Relaxed surfaces of K2GaTlO4 (I-4)

Miller indices refer to the conventional cell with roughly a = 5.9 Å, c = 7.9 Å. A slab's termination, or an adsorbate's site, needn't be the most stable one. Unless it was free, the lattice is the bulk crystal's, which may come from another functional.

A (101) slab (6 Ga, 12 K, 24 O and 6 Tl atoms), relaxed in r2SCAN with the first 18 atoms held:
48
Lattice="5.9462 0 0 0 9.6706 0 0 0 29.628" pbc="T T F"
O 3.914 3.634 12.469
O 0.941 8.469 12.469
K 0 2.034 12.893
K 2.973 6.869 12.893
O 1.655 4.83 13.88
O 4.628 9.665 13.88
Ga 2.973 3.537 14.065
Ga 0 8.373 14.065
O 2.032 2.013 14.548
O 5.005 6.848 14.548
Tl 2.973 0.206 15.238
Tl 0 5.041 15.238
O 4.291 3.673 15.364
O 1.318 8.508 15.364
K 0 1.709 16.41
K 2.973 6.545 16.41
O 0.941 4.813 17.159
O 3.914 9.649 17.159
K 0.514 5.033 7.809
O 1.045 2.542 7.865
K 3.071 1.091 8.019
Ga 0.13 2.398 9.383
O 4.826 3.815 9.355
O 1.952 8.726 9.405
Ga 2.871 7.253 9.801
O 2.029 5.7 9.903
O 4.993 0.966 9.963
Tl 3.051 3.747 10.439
O 4.527 7.279 10.452
Tl 0.059 8.885 10.55
O 1.34 2.587 10.818
K 0.012 5.237 11.621
K 2.978 0.683 11.809
K 5.889 7.673 17.605
K 3.032 3.32 17.662
O 4.428 5.597 18.507
Ga 0.005 4.575 18.762
Ga 3.218 9.468 18.855
O 5.283 2.813 18.979
O 2.117 8.021 19.005
O 2.246 1.313 19.375
Tl 0.221 0.995 19.643
Tl 2.984 6.356 20.043
O 4.729 9.23 19.957
O 1.233 4.918 20.061
K 3.205 3.315 21.046
K 0.076 6.678 21.663
O 3.703 5.76 21.85
